Relaxed crystal structures

Rb2SnO3 (Cmcm), relaxed in r2SCANh:
{"group": "Cmcm", "cell": {"a": 10.638, "b": 7.456, "c": 5.749}, "sites": [["Rb", "8g", 0.1606, 0.642, 0.25], ["Sn", "4c", 0, 0.086, 0.25], ["O", "8e", 0.1249, 0, 0], ["O", "4c", 0, 0.3447, 0.25]]}

Rb2HgSnO4 (P4/mmm), relaxed in r2SCANh:
{"group": "P4/mmm", "cell": {"a": 4.125, "c": 8.211}, "sites": [["Rb", "2h", 0.5, 0.5, 0.2345], ["Hg", "1b", 0, 0, 0.5], ["Sn", "1a", 0, 0, 0], ["O", "2f", 0, 0.5, 0], ["O", "2g", 0, 0, 0.2629]]}

RbAcSnO4 (I4mm), relaxed in r2SCANh:
{"group": "I4mm", "cell": {"a": 4.108, "c": 13.04}, "sites": [["Sn", "2a", 0, 0, 0], ["Ac", "2a", 0, 0, 0.6557], ["Rb", "2a", 0, 0, 0.3618], ["O", "4b", 0, 0.5, 0.0232], ["O", "2a", 0, 0, 0.1609], ["O", "2a", 0, 0, 0.8452]]}

RbAcSn2O6 (P4/mmm), relaxed in r2SCANh:
{"group": "P4/mmm", "cell": {"a": 4.09, "c": 8.21}, "sites": [["Ac", "1c", 0.5, 0.5, 0], ["Rb", "1d", 0.5, 0.5, 0.5], ["Sn", "2g", 0, 0, 0.2557], ["O", "1a", 0, 0, 0], ["O", "1b", 0, 0, 0.5], ["O", "4i", 0, 0.5, 0.223]]}

CsAcSnO4 (I4mm), relaxed in r2SCANh:
{"group": "I4mm", "cell": {"a": 4.176, "c": 13.263}, "sites": [["Sn", "2a", 0, 0, 0], ["Ac", "2a", 0, 0, 0.6512], ["Cs", "2a", 0, 0, 0.3577], ["O", "4b", 0, 0.5, 0.0261], ["O", "2a", 0, 0, 0.1556], ["O", "2a", 0, 0, 0.8475]]}

PbSnO3 (R3m), relaxed in r2SCANh:
{"group": "R3m", "cell": {"a": 5.772, "c": 7.117}, "sites": [["Pb", "3a", 0, 0, 0.07], ["Sn", "3a", 0, 0, 0.5255], ["O", "9b", 0.4912, 0.5088, -0.0003]]}

Pb2ZrSnO6 (R3m), relaxed in r2SCANh:
{"group": "R3m", "cell": {"a": 5.823, "c": 14.435}, "sites": [["Pb", "3a", 0, 0, 0.287], ["Pb", "3a", 0, 0, 0.7844], ["Sn", "3a", 0, 0, 0.0092], ["Zr", "3a", 0, 0, 0.5119], ["O", "9b", 0.5088, 0.4912, 0.2481], ["O", "9b", 0.5069, 0.4931, 0.746]]}

Pb2ZrSnO6 (R3), relaxed in r2SCANh:
{"group": "R3", "cell": {"a": 5.809, "c": 14.354}, "sites": [["Pb", "3a", 0, 0, 0.285], ["Pb", "3a", 0, 0, 0.7819], ["Sn", "3a", 0, 0, 0.0106], ["Zr", "3a", 0, 0, 0.5131], ["O", "9b", 0.5428, 0.5269, 0.2507], ["O", "9b", 0.468, 0.4553, 0.7484]]}

PbZr2SnO6 (R3m), relaxed in r2SCANh:
{"group": "R3m", "cell": {"a": 5.897, "c": 14.586}, "sites": [["Sn", "3a", 0, 0, 0.299], ["Pb", "3a", 0, 0, 0.7881], ["Zr", "3a", 0, 0, 0.0094], ["Zr", "3a", 0, 0, 0.5138], ["O", "9b", 0.5095, 0.4905, 0.2417], ["O", "9b", 0.5128, 0.4872, 0.7381]]}
